Relaxed structures: In0.8125Al0.125Ga0.0625As/AlSb on In0.875Al0.125As(001)

Each layer is strained to the substrate's lattice, and an alloy is one quasirandom cell.

A superlattice of the two layers (Al28As24GaIn19Sb24), relaxed in r2SCAN:
96
Lattice="8.5334 0 0 0 8.5334 0 0 0 36.7711" pbc="T T T"
Al 4.287 4.288 0.747
In 8.509 4.286 0.722
In 4.291 8.516 0.716
In 8.506 8.513 0.724
As 2.226 4.26 2.128
As 2.133 0.013 2.21
As 6.305 4.369 2.212
As 6.396 8.433 2.295
In 2.149 2.154 3.726
In 6.385 2.151 3.693
In 2.146 6.385 3.686
Al 6.382 6.385 3.684
As 4.369 6.399 5.119
As 8.428 6.387 5.094
As 8.514 2.14 5.229
As 4.287 2.132 5.257
In 4.307 4.31 6.718
In 8.491 4.308 6.712
In 4.304 8.488 6.724
In 8.489 8.487 6.719
As 2.132 4.277 8.186
As 2.139 8.524 8.214
As 6.399 4.365 8.307
As 6.386 8.428 8.334
In 6.382 2.145 9.745
In 2.157 2.15 9.742
In 2.153 6.385 9.737
Ga 6.38 6.378 9.744
As 8.433 6.398 11.124
As 8.526 2.13 11.243
As 4.365 6.301 11.212
As 4.282 2.232 11.328
Al 4.307 4.304 12.702
In 8.494 4.305 12.711
In 4.307 8.496 12.706
In 8.488 8.49 12.713
As 2.237 4.295 14.073
As 6.294 4.374 14.207
As 2.133 8.515 14.173
As 6.395 8.431 14.307
In 2.155 2.163 15.636
In 6.38 2.16 15.674
In 2.152 6.377 15.683
Al 6.378 6.379 15.69
As 8.433 6.377 17.114
As 4.258 2.139 17.232
As 0.009 2.153 17.187
As 4.367 6.395 17.159
Al 4.284 4.281 18.51
Al 8.515 4.281 18.491
Al 4.284 8.519 18.498
Al 8.516 8.519 18.456
Sb 2.128 4.288 20.048
Sb 2.123 8.513 20.031
Sb 6.411 0.002 20.069
Sb 6.405 4.266 20.087
Al 2.13 2.13 21.598
Al 6.405 2.13 21.642
Al 2.13 6.404 21.634
Al 6.405 6.404 21.642
Sb 0.012 2.132 23.201
Sb 4.256 2.131 23.194
Sb 0.003 6.402 23.213
Sb 4.265 6.403 23.206
Al 0.004 0.003 24.778
Al 4.264 0.003 24.776
Al 0.004 4.264 24.778
Al 4.264 4.264 24.775
Sb 6.401 0.001 26.347
Sb 6.402 4.266 26.349
Sb 2.134 0 26.351
Sb 2.133 4.267 26.354
Al 2.131 2.131 27.924
Al 6.404 2.131 27.923
Al 2.131 6.403 27.926
Al 6.404 6.403 27.925
Sb 0.001 2.124 29.502
Sb 4.267 2.131 29.487
Sb 0.002 6.409 29.508
Sb 4.266 6.403 29.494
Al 0.004 0.004 31.1
Al 4.265 0.005 31.066
Al 0.004 4.263 31.065
Al 4.265 4.263 31.055
Sb 2.139 4.255 32.634
Sb 6.396 4.263 32.62
Sb 2.155 0.012 32.668
Sb 6.381 0.004 32.655
Al 6.375 2.15 34.218
Al 2.16 6.385 34.207
Al 6.376 6.385 34.203
Al 2.161 2.149 34.253
Sb 8.516 2.132 35.748
Sb 0.001 6.401 35.705
Sb 4.289 2.231 35.845
Sb 4.268 6.303 35.802
